Relaxed point defects in Ba6Mg19Al4 (F-43m)

Each is one defect in a periodic cell, named by the atoms that it adds and removes. Nearby atoms may have rearranged, and its site needn't be the most stable one. Unless it was free, the lattice is the bulk crystal's, which may come from another functional.

One interstitial H atom (Al8Ba12HMg38, net moment 1 μB), relaxed in r2SCAN with the lattice free:
59
Lattice="-7.4279 0 7.4279 7.4279 0 7.4279 0 14.8733 0" pbc="T T T"
Ba -0.015 0.015 3.062
Mg 0.057 3.745 3.696
Mg -0.087 11.158 3.696
Ba -0.015 7.452 4.406
Al 2.683 4.756 4.713
Al -2.713 10.148 4.713
Mg -2.643 4.816 4.782
Mg 2.613 10.088 4.782
Mg 1.851 1.889 5.545
Mg -1.881 13.014 5.545
Mg -1.841 1.847 5.585
Mg 1.811 13.056 5.585
Mg 3.7 3.745 7.338
Mg -3.73 11.158 7.338
Ba -4.364 0.015 7.411
Mg -0.015 0.015 7.411
Ba 4.334 0.015 7.411
Ba -0.015 4.406 7.411
Ba -3.02 7.452 7.411
H -0.015 7.452 7.411
Ba 2.99 7.452 7.411
Ba -0.015 10.497 7.411
Mg -3.73 3.745 7.483
Mg 3.7 11.158 7.483
Mg 1.811 1.847 9.237
Mg 5.576 5.651 9.247
Mg -5.606 9.252 9.247
Mg -1.841 13.056 9.237
Mg -1.881 1.889 9.276
Mg -5.568 5.615 9.286
Mg 5.538 9.288 9.286
Mg 1.851 13.014 9.276
Mg 4.788 2.649 10.035
Mg 2.613 4.816 10.039
Mg -2.643 10.088 10.039
Mg -4.818 12.255 10.035
Al -4.747 2.728 10.107
Al -2.713 4.756 10.108
Al 2.683 10.148 10.108
Al 4.717 12.176 10.107
Ba -0.015 7.452 10.415
Mg -3.729 0.089 11.124
Mg -0.087 3.745 11.125
Mg -3.729 7.386 11.124
Mg 3.699 7.517 11.124
Mg 0.057 11.158 11.125
Mg 3.699 14.814 11.124
Ba -0.015 0.015 11.759
Al -2.711 2.728 12.142
Al 2.681 12.176 12.142
Mg 2.61 2.649 12.214
Mg -2.64 12.255 12.214
Mg -1.89 5.615 12.963
Mg 1.822 5.651 13.002
Mg -1.852 9.252 13.002
Mg 1.86 9.288 12.963
Ba -0.015 3.135 14.838
Mg -0.015 7.452 14.838
Ba -0.015 11.768 14.838
